Relaxed structures: Fd-3m La2Hf2O7(110) on Ibam Ba2ZnSb2(011)

2 cells of La2Hf2O7(110) on 3 of Ba2ZnSb2(011), with [1-1-2] along [31-1]; the film is strained by +4.0% and +0.7% in the plane and −1.4% along its normal. The learned potential PET-MAD placed the film on the substrate, for up to three pairs of terminations. DFT then relaxed up to 6 Å on each side of the interface, with the rest of the substrate held and the rest of the film rigid, and the same atoms of each slab alone.

The interface (48 Ba, 40 Hf, 40 La, 140 O, 48 Sb and 24 Zn atoms), relaxed in r2SCAN+rVV10:
340
Lattice="10.8071 7.8971 0 -10.8071 7.8971 0 0 0 57.6" pbc="T T F"
Sb -1.516 2.037 6.596
Sb -5.118 9.934 6.596
Sb 2.087 9.934 6.596
Ba 2.033 1.738 6.776
Ba -1.569 9.636 6.776
Ba 5.635 9.636 6.776
Zn -0.504 4.195 7.493
Zn -4.107 12.092 7.493
Zn 3.098 12.092 7.493
Ba -5.077 6.86 8.164
Ba 2.128 6.86 8.164
Ba 9.332 6.86 8.164
Sb -8.651 6.5 8.323
Sb -1.446 6.5 8.323
Sb 5.758 6.5 8.323
Sb 1.433 3.697 9.583
Sb -2.169 11.594 9.583
Sb 5.036 11.594 9.583
Ba -2.276 3.244 9.955
Ba -5.878 11.141 9.955
Ba 1.327 11.141 9.955
Zn -7.234 5.801 10.554
Zn -0.029 5.801 10.554
Zn 7.175 5.801 10.554
Ba -9.352 8.354 11.267
Ba -2.148 8.354 11.267
Ba 5.057 8.354 11.267
Sb -5.725 7.976 11.434
Sb 1.48 7.976 11.434
Sb 8.684 7.976 11.434
Sb -1.48 5.166 12.815
Sb 5.725 5.166 12.815
Sb 2.123 13.063 12.815
Ba -5.066 4.831 12.98
Ba 2.139 4.831 12.98
Ba -1.463 12.728 12.98
Zn -7.205 7.339 13.688
Zn 0 7.339 13.688
Zn 7.205 7.339 13.688
Ba -1.464 1.951 14.396
Ba -5.066 9.848 14.396
Ba 2.139 9.848 14.396
Sb 2.123 1.616 14.561
Sb -1.48 9.513 14.561
Sb 5.725 9.513 14.561
Sb -5.725 6.703 15.942
Sb 1.48 6.703 15.942
Sb 8.684 6.703 15.942
Ba -2.139 6.368 16.107
Ba 5.066 6.368 16.107
Ba 1.463 14.265 16.107
Zn -7.205 8.877 16.815
Zn 0 8.877 16.815
Zn 7.205 8.877 16.815
Ba 1.464 3.488 17.522
Ba -2.139 11.385 17.522
Ba 5.066 11.385 17.522
Sb -2.123 3.153 17.687
Sb -5.725 11.05 17.687
Sb 1.48 11.05 17.687
Sb -8.684 8.24 19.069
Sb -1.48 8.24 19.069
Sb 5.725 8.24 19.069
Ba -5.066 7.905 19.233
Ba 2.139 7.905 19.233
Ba 9.344 7.905 19.233
Zn -7.205 10.414 19.941
Zn 0 10.414 19.941
Zn 7.205 10.414 19.941
Ba -1.464 5.025 20.649
Ba 5.741 5.025 20.649
Ba 2.139 12.922 20.649
Sb -5.082 4.69 20.814
Sb 2.123 4.69 20.814
Sb -1.48 12.587 20.814
Sb -2.123 1.881 22.195
Sb -5.725 9.778 22.195
Sb 1.48 9.778 22.195
Ba 1.464 1.545 22.36
Ba -2.139 9.442 22.36
Ba 5.066 9.442 22.36
Zn -3.602 4.054 23.068
Zn 3.602 4.054 23.068
Zn 0 11.951 23.068
Ba -5.741 6.563 23.776
Ba 1.464 6.563 23.776
Ba 8.668 6.563 23.776
Sb -2.123 6.227 23.941
Sb 5.082 6.227 23.941
Sb 1.48 14.124 23.941
Sb 5.709 11.36 25.28
Sb 2.146 3.478 25.394
Sb -1.436 11.33 25.382
Ba -1.46 3.124 25.454
Ba -5.005 11.035 25.53
Ba 2.161 10.97 25.48
Zn -3.571 5.637 26.19
Zn 3.685 5.649 26.28
Zn -0.042 13.483 26.264
Ba 5.932 8.172 26.686
Ba -8.735 8.115 26.791
Ba -1.384 8.093 26.794
Sb -5.113 7.844 26.886
Sb 9.36 7.756 26.964
Sb 2.147 7.757 27.256
Sb -2.11 5.086 28.395
Ba -5.673 4.701 28.543
Sb 1.543 12.786 28.504
Ba 1.534 4.623 28.64
Sb 5.127 4.961 28.584
Ba -1.988 12.755 29.076
Zn -3.774 7.241 29.187
Zn 4.046 7.247 29.212
Ba -1.607 1.883 29.642
Sb 5.24 9.447 29.834
Sb -2.28 9.398 29.886
Ba -5.959 9.521 29.932
Zn -9.309 6.973 29.967
Ba 1.722 9.767 30.102
Sb 1.588 1.349 30.948
O -2.397 12.567 31.73
O 8.404 9.087 31.861
O -2.45 4.399 32.009
O -2.179 9.239 31.965
La -3.839 6.303 32.086
La 6.682 6.899 32.129
Hf -3.551 10.944 32.211
Hf -3.69 2.762 32.311
O -5.078 9.434 32.388
O -5.133 4.32 32.466
O 5.779 4.479 32.529
O 5.917 9.086 32.879
La -0.957 0.82 33.777
O -5.656 6.766 33.785
O -2.486 6.763 33.945
O 4.953 6.795 33.852
O 8.204 6.811 33.886
O 0.199 10.758 33.943
La -1.043 12.762 33.929
La -1.033 4.792 34.021
O 0.521 6.814 33.951
La -1.023 8.747 34.01
Hf -6.227 8.84 33.981
O -2.853 10.857 34.026
O 0.435 14.646 33.995
O -2.918 2.795 34.102
O 0.121 2.833 34.1
O 3.77 2.844 34.127
Hf -6.277 4.742 34.117
Hf 4.545 4.738 34.131
O 3.713 10.727 34.108
Hf 4.512 8.829 34.245
O -7.786 8.342 35.273
O 2.981 13.117 35.33
O 2.972 5.203 35.366
O 2.945 8.397 35.476
O -4.99 9.087 35.483
La 1.765 2.761 35.596
O -5.023 4.5 35.573
O 5.789 4.523 35.605
Hf -9.213 6.803 35.682
Hf 1.571 6.783 35.689
O 5.739 9.057 35.733
La 1.687 10.781 35.651
La -3.633 6.822 35.903
Hf -3.643 10.762 35.934
Hf -3.631 2.825 35.991
La 7.242 6.845 35.958
O 0.396 0.525 36.209
O -2.38 4.436 36.221
O 0.323 5.209 36.208
O 0.323 8.4 36.199
O 8.414 9.12 36.248
O -2.37 9.161 36.185
O -2.364 12.357 36.203
O 0.377 13.05 36.206
Hf -0.962 0.9 37.722
O 3.04 2.83 37.681
Hf -0.984 4.806 37.737
La 4.285 4.864 37.746
O -8.278 6.806 37.666
O -5.136 6.801 37.725
O -1.891 6.803 37.713
O 2.529 6.771 37.691
O 5.673 6.784 37.741
O 8.964 6.792 37.715
La -6.497 8.736 37.734
Hf -0.988 8.78 37.735
O -4.603 10.713 37.714
O 3.027 10.759 37.688
Hf -0.973 12.7 37.727
O -0.227 2.851 37.786
La -6.476 4.833 37.772
La 4.281 8.724 37.784
O -0.219 10.738 37.766
O 6.165 10.792 37.754
O 0.335 0.501 39.258
O -2.384 4.454 39.256
O 0.341 5.189 39.254
O 0.335 8.398 39.258
O -2.381 9.137 39.257
O 8.427 9.137 39.257
O -2.384 12.351 39.256
O 0.341 13.086 39.254
Hf -3.723 2.849 39.592
La 1.68 2.846 39.592
Hf -9.129 6.795 39.592
La -3.722 6.796 39.589
Hf 1.678 6.795 39.592
La 7.085 6.796 39.589
Hf -3.723 10.745 39.592
La 1.68 10.743 39.592
O -5.068 4.451 39.926
O 5.739 4.451 39.926
O 3.024 5.192 39.928
O -7.79 8.404 39.929
O 3.018 8.404 39.929
O -5.064 9.138 39.929
O 5.743 9.138 39.929
O 3.024 13.089 39.928
La -1.023 0.873 41.462
O -2.846 2.848 41.463
O 0.296 2.848 41.462
O 3.534 2.846 41.461
Hf -6.426 4.824 41.463
La -1.021 4.822 41.462
Hf 4.381 4.824 41.463
O -5.579 6.797 41.466
O -2.34 6.794 41.462
O 0.803 6.789 41.462
O 5.228 6.797 41.466
O 8.467 6.794 41.462
Hf -6.425 8.768 41.462
La -1.023 8.77 41.462
Hf 4.383 8.768 41.462
O -2.846 10.745 41.463
O 0.296 10.745 41.462
O 3.534 10.743 41.461
La -1.021 12.719 41.462
O 0.803 14.686 41.462
O -5.069 4.45 43
O 5.739 4.45 43
O 3.023 5.189 42.999
O -7.787 8.402 42.998
O 3.02 8.402 42.998
O -5.062 9.137 42.996
O 5.745 9.137 42.996
O 3.023 13.086 42.999
Hf -3.725 2.847 43.334
La 1.682 2.847 43.331
Hf -9.126 6.797 43.334
La -3.723 6.795 43.334
Hf 1.681 6.797 43.334
La 7.084 6.795 43.334
Hf -3.725 10.744 43.334
La 1.682 10.744 43.331
O 0.336 0.503 43.668
O -2.386 4.456 43.67
O 0.339 5.189 43.67
O 0.336 8.4 43.668
O -2.38 9.141 43.67
O 8.427 9.141 43.67
O -2.386 12.353 43.67
O 0.34 13.086 43.67
Hf -1.022 0.875 45.205
O -0.176 2.848 45.208
O 3.063 2.846 45.204
La -6.427 4.821 45.204
Hf -1.021 4.82 45.204
La 4.38 4.821 45.204
O -8.25 6.797 45.205
O -5.108 6.797 45.204
O -1.87 6.795 45.203
O 2.558 6.797 45.205
O 5.699 6.797 45.204
O 8.937 6.795 45.203
La -6.424 8.771 45.204
Hf -1.022 8.772 45.205
La 4.383 8.771 45.204
O -4.6 10.737 45.204
O -0.176 10.745 45.208
O 3.064 10.743 45.204
O 6.207 10.737 45.204
Hf -1.021 12.717 45.204
O 0.327 0.495 46.719
O -2.386 4.468 46.729
O 0.361 5.182 46.694
O 0.327 8.392 46.719
O -2.391 9.121 46.72
O 8.416 9.121 46.72
O -2.386 12.365 46.729
O 0.361 13.079 46.694
Hf -3.622 2.847 46.975
La -3.602 6.777 46.999
La 7.205 6.777 46.999
Hf -3.622 10.744 46.975
La 1.683 2.903 47.247
Hf -9.214 6.785 47.212
Hf 1.593 6.785 47.212
La 1.683 10.8 47.247
O -5 4.514 47.331
O 5.807 4.514 47.331
O -5.016 9.097 47.327
O 5.791 9.097 47.327
O 2.997 5.235 47.599
O -7.826 8.364 47.584
O 2.981 8.364 47.584
O 2.997 13.132 47.599
O 3.75 2.862 48.766
Hf -6.211 4.747 48.845
Hf 4.596 4.747 48.845
Hf -6.267 8.873 48.806
Hf 4.54 8.873 48.806
O 3.75 10.759 48.766
O -2.913 2.828 48.862
O 0.141 2.846 48.867
O 0.467 6.796 48.942
O -2.913 10.725 48.862
O 0.141 10.743 48.867
O 0.467 14.693 48.942
La -0.98 0.834 48.965
O -2.567 6.822 49.012
O 8.24 6.822 49.012
La -0.979 8.732 48.965
La -1.039 4.83 49.073
O -5.659 6.811 49.067
O 5.148 6.811 49.067
La -1.039 12.727 49.073
O -5.085 4.295 50.44
O 5.722 4.295 50.44
O -5.12 9.159 50.46
O 5.688 9.159 50.46
Hf -3.567 2.879 50.671
Hf -3.567 10.776 50.671
La -3.911 7.118 50.781
La 6.896 7.118 50.781
O -2.32 4.396 51.004
O -2.516 8.971 50.974
O 8.291 8.971 50.974
O -2.32 12.293 51.004

The strained slab of Fd-3m La2Hf2O7(110) alone (40 Hf, 40 La and 140 O atoms), relaxed in r2SCAN+rVV10:
220
Lattice="10.8071 7.8971 0 -10.8071 7.8971 0 0 0 33.6" pbc="T T F"
O -2.321 4.388 7.257
O -2.509 8.993 7.305
O 8.302 8.978 7.31
O -2.337 12.312 7.264
La -3.91 7.099 7.487
La 6.907 7.077 7.492
Hf -3.561 2.879 7.601
Hf -3.564 10.79 7.603
O -5.065 4.327 7.817
O 5.735 4.335 7.815
O -5.12 9.171 7.792
O 5.689 9.159 7.789
La -1.064 4.818 9.206
O -5.613 6.82 9.202
O 5.205 6.817 9.215
La -1.059 12.719 9.215
La -1.014 0.855 9.299
O -2.552 6.816 9.254
O 0.451 6.799 9.3
O 8.263 6.813 9.264
La -1.015 8.754 9.298
O 0.458 14.694 9.299
O -2.923 2.842 9.413
O 0.158 2.848 9.357
Hf -6.173 4.761 9.43
Hf 4.631 4.763 9.434
O -2.923 10.745 9.412
O 0.159 10.744 9.354
O 3.796 2.869 9.503
Hf -6.229 8.876 9.468
Hf 4.582 8.874 9.465
O 3.8 10.765 9.5
O 3.008 5.256 10.606
O -7.809 8.359 10.638
O 2.996 8.359 10.629
O 3.012 13.149 10.611
La 1.742 2.909 10.941
O -4.973 4.533 10.945
O 5.832 4.53 10.949
O -4.988 9.09 10.949
La 1.747 10.799 10.937
Hf -9.212 6.793 10.989
Hf 1.593 6.795 10.989
O 5.819 9.091 10.95
Hf -3.61 2.853 11.329
La -3.589 6.78 11.284
La 7.214 6.783 11.285
Hf -3.611 10.75 11.329
O 0.378 0.518 11.532
O -2.339 4.455 11.539
O 0.411 5.163 11.548
O 0.379 8.42 11.531
O -2.341 9.151 11.542
O 8.466 9.151 11.544
O -2.34 12.351 11.541
O 0.409 13.06 11.546
O 3.052 2.858 13.008
O -8.251 6.801 13.001
O -1.841 6.799 13.046
O 2.555 6.803 13
O 8.965 6.799 13.048
O 3.052 10.754 13.006
Hf -0.943 0.894 13.06
O -0.2 2.851 13.114
Hf -0.94 4.808 13.056
La -6.485 4.862 13.088
La 4.325 4.861 13.092
O -5.123 6.804 13.075
O 5.683 6.804 13.077
La -6.494 8.741 13.086
La 4.315 8.742 13.088
Hf -0.943 8.792 13.06
O -0.201 10.749 13.116
O -4.619 10.755 13.078
O 6.188 10.756 13.078
Hf -0.941 12.705 13.057
O 0.363 0.508 14.589
O -2.356 4.461 14.587
O 0.369 5.196 14.585
O 0.363 8.405 14.589
O -2.353 9.144 14.588
O 8.454 9.144 14.588
O -2.356 12.358 14.587
O 0.369 13.093 14.585
Hf -3.695 2.855 14.923
La 1.708 2.853 14.923
Hf -9.101 6.802 14.923
La -3.694 6.803 14.92
Hf 1.706 6.802 14.923
La 7.113 6.802 14.92
Hf -3.695 10.752 14.923
La 1.708 10.75 14.923
O -5.04 4.458 15.257
O 5.767 4.458 15.257
O 3.052 5.199 15.259
O -7.762 8.411 15.26
O 3.045 8.411 15.26
O -5.036 9.145 15.26
O 5.771 9.145 15.26
O 3.052 13.096 15.259
La -0.995 0.88 16.793
O -2.818 2.855 16.794
O 0.323 2.855 16.794
O 3.562 2.853 16.792
Hf -6.398 4.83 16.794
La -0.993 4.829 16.793
Hf 4.409 4.83 16.794
O -5.551 6.804 16.797
O -2.312 6.801 16.793
O 0.831 6.796 16.794
O 5.256 6.804 16.797
O 8.495 6.801 16.793
Hf -6.397 8.775 16.793
La -0.995 8.777 16.793
Hf 4.41 8.775 16.793
O -2.818 10.752 16.794
O 0.323 10.752 16.794
O 3.562 10.75 16.792
La -0.993 12.726 16.793
O 0.831 14.693 16.794
O -5.041 4.457 18.331
O 5.766 4.457 18.331
O 3.051 5.196 18.33
O -7.759 8.409 18.329
O 3.048 8.409 18.329
O -5.034 9.144 18.327
O 5.773 9.144 18.327
O 3.051 13.093 18.33
Hf -3.698 2.854 18.665
La 1.709 2.854 18.662
Hf -9.099 6.804 18.665
La -3.695 6.802 18.665
Hf 1.709 6.804 18.665
La 7.112 6.802 18.665
Hf -3.698 10.751 18.665
La 1.709 10.751 18.662
O 0.364 0.509 18.999
O -2.358 4.463 19.001
O 0.367 5.196 19.001
O 0.364 8.407 18.999
O -2.352 9.148 19.001
O 8.455 9.148 19.001
O -2.358 12.36 19.001
O 0.367 13.093 19.001
Hf -0.994 0.882 20.536
O -0.148 2.855 20.539
O 3.091 2.853 20.535
La -6.399 4.828 20.535
Hf -0.993 4.827 20.535
La 4.408 4.828 20.535
O -8.222 6.804 20.535
O -5.08 6.804 20.535
O -1.842 6.802 20.534
O 2.585 6.804 20.535
O 5.727 6.804 20.535
O 8.965 6.802 20.534
La -6.396 8.777 20.535
Hf -0.994 8.779 20.536
La 4.411 8.777 20.535
O -4.572 10.744 20.535
O 3.091 10.75 20.535
O 6.235 10.744 20.535
O -0.148 10.752 20.539
Hf -0.993 12.724 20.535
O 0.355 0.501 22.05
O 0.389 5.189 22.025
O 0.355 8.399 22.05
O 0.389 13.086 22.025
O -2.359 4.475 22.06
O -2.363 9.128 22.052
O 8.444 9.128 22.052
O -2.359 12.372 22.06
Hf -3.594 2.854 22.306
La -3.574 6.784 22.331
La 7.233 6.784 22.331
Hf -3.594 10.751 22.306
Hf -9.187 6.792 22.543
Hf 1.62 6.792 22.543
La 1.711 2.91 22.578
La 1.711 10.807 22.578
O -4.972 4.521 22.662
O 5.835 4.521 22.662
O -4.989 9.104 22.658
O 5.818 9.104 22.658
O 3.025 5.242 22.93
O -7.798 8.371 22.915
O 3.009 8.371 22.915
O 3.025 13.139 22.93
O 3.778 2.869 24.097
Hf -6.239 8.88 24.137
Hf 4.568 8.88 24.137
O 3.778 10.766 24.097
O -2.885 2.835 24.193
O 0.169 2.853 24.198
Hf -6.184 4.754 24.176
Hf 4.624 4.754 24.176
O -2.885 10.732 24.193
O 0.169 10.75 24.198
La -0.952 0.841 24.296
O -2.539 6.829 24.343
O 0.495 6.803 24.273
O 8.268 6.829 24.343
La -0.952 8.738 24.296
O 0.495 14.7 24.273
La -1.011 4.837 24.404
O -5.631 6.817 24.398
O 5.176 6.817 24.398
La -1.011 12.734 24.404
O -5.057 4.302 25.771
O 5.75 4.302 25.771
O -5.092 9.166 25.791
O 5.716 9.166 25.791
Hf -3.539 2.886 26.002
Hf -3.539 10.783 26.002
La -3.883 7.125 26.111
La 6.924 7.125 26.111
O -2.292 4.402 26.335
O -2.488 8.978 26.305
O 8.319 8.978 26.305
O -2.292 12.3 26.335
